Relaxed surfaces of Ti3CN (C2/m)

Miller indices refer to the conventional cell with roughly a = 5.2 Å, b = 9.1 Å, c = 5.2 Å, beta = 109.5°. A slab's termination, or an adsorbate's site, needn't be the most stable one. Unless it was free, the lattice is the bulk crystal's, which may come from another functional.

A (131) slab (10 C, 10 N and 30 Ti atoms), relaxed in r2SCAN:
50
Lattice="6.7382 0 0 2.7548 8.1448 0 0 0 23.3216" pbc="T T F"
C 7.424 2.043 7.312
N 6.085 4.738 7.344
C 8.777 6.115 7.296
N 4.773 7.469 7.369
Ti 2.59 1.276 7.486
Ti 5.542 2.808 7.503
Ti 8.033 4.143 7.537
Ti 4.091 5.541 7.502
Ti 6.752 6.637 7.538
Ti 2.801 8.085 7.506
C 2.696 1.358 9.531
Ti 0.662 1.943 9.501
N 5.416 2.714 9.534
C 4.06 5.431 9.544
Ti 2.131 6.176 9.532
Ti 4.727 7.51 9.531
Ti 4.739 0.763 9.581
Ti 3.429 3.345 9.569
Ti 6.011 4.696 9.55
N 9.484 8.139 9.555
Ti 2.791 1.431 11.644
Ti 5.381 2.76 11.606
Ti 4.051 5.337 11.606
C 4.714 0.678 11.661
N 3.393 3.395 11.666
Ti 8.131 4.164 11.715
C 6.091 4.75 11.661
N 8.79 6.106 11.655
Ti 6.802 6.741 11.716
Ti 9.392 8.07 11.677
Ti 4.688 0.593 13.74
N 2.698 1.362 13.766
Ti 0.717 1.991 13.791
Ti 3.313 3.325 13.79
C 1.384 4.07 13.778
Ti 6.172 4.805 13.771
Ti 8.753 6.156 13.753
N 6.767 6.787 13.787
Ti 4.783 7.558 13.82
C 9.487 8.143 13.791
Ti 0.099 0.081 15.836
Ti 2.643 1.416 15.815
Ti 5.431 2.863 15.783
Ti 1.353 3.96 15.819
Ti 4.149 5.358 15.785
Ti 6.64 6.693 15.818
N 7.41 2.032 15.952
C 3.406 3.385 16.026
N 6.098 4.763 15.977
C 4.758 7.458 16.01

A (10-1) slab (10 C, 10 N and 30 Ti atoms), relaxed in r2SCAN:
50
Lattice="6.0282 0 0 0 9.0115 0 0 0 23.484" pbc="T T F"
C 0.009 0 7.36
C 3.025 0 7.397
N 3 3.029 7.383
N 3 5.983 7.383
Ti 1.565 1.429 7.541
Ti 4.388 4.506 7.531
Ti 1.565 7.582 7.541
Ti 4.476 1.45 7.579
Ti 1.606 4.506 7.57
Ti 4.476 7.562 7.579
Ti 3.042 3.044 9.543
Ti 3.042 5.967 9.543
Ti 3.077 0 9.63
Ti 5.967 0 9.571
N 4.524 1.498 9.606
C 1.497 4.506 9.603
C 4.511 4.506 9.617
N 4.524 7.514 9.606
Ti 5.979 3.049 9.668
Ti 5.979 5.962 9.668
C 3.005 0 11.742
C 6.019 0 11.742
Ti 4.546 1.459 11.654
N 6.019 3.005 11.742
Ti 1.422 4.506 11.704
N 6.019 6.007 11.742
Ti 4.546 7.553 11.654
Ti 1.465 1.459 11.83
Ti 4.588 4.506 11.78
Ti 1.465 7.553 11.83
Ti 0.031 3.049 13.816
Ti 0.031 5.962 13.816
Ti 0.043 0 13.913
Ti 2.933 0 13.854
N 1.486 1.498 13.878
Ti 2.968 3.044 13.941
C 1.499 4.506 13.867
C 4.513 4.506 13.881
Ti 2.968 5.967 13.941
N 1.486 7.514 13.878
Ti 1.534 1.45 15.905
Ti 4.445 1.429 15.943
Ti 4.405 4.506 15.914
Ti 1.534 7.562 15.905
Ti 4.445 7.582 15.943
Ti 1.623 4.506 15.953
C 2.985 0 16.087
C 6.001 0 16.124
N 3.01 3.029 16.101
N 3.01 5.983 16.101

A (010) slab (6 C, 6 N and 18 Ti atoms), relaxed in r2SCAN:
30
Lattice="5.2452 0 0 -1.7915 4.9408 0 0 0 26.7109" pbc="T T F"
Ti 0.702 1.347 7.441
Ti 2.752 3.594 7.441
N -0.896 2.47 7.465
C 0 0 8.805
C 1.727 2.47 8.792
Ti 3.521 1.255 8.857
Ti -0.067 3.686 8.857
Ti 0.795 1.317 10.306
Ti 2.659 3.624 10.306
N -0.896 2.47 10.355
Ti 3.428 1.315 11.897
N 1.727 2.47 11.862
Ti 0.025 3.626 11.897
C 2.623 0 13.355
Ti 0.931 1.266 13.355
C -0.896 2.47 13.355
Ti 2.522 3.675 13.355
Ti 3.428 1.315 14.814
N 1.727 2.47 14.849
Ti 0.025 3.626 14.814
Ti 0.795 1.317 16.405
N -0.896 2.47 16.356
Ti 2.659 3.624 16.405
C 0 0 17.906
Ti 3.521 1.255 17.854
C 1.727 2.47 17.918
Ti -0.067 3.686 17.854
N -0.896 2.47 19.245
Ti 0.702 1.347 19.27
Ti 2.752 3.594 19.27
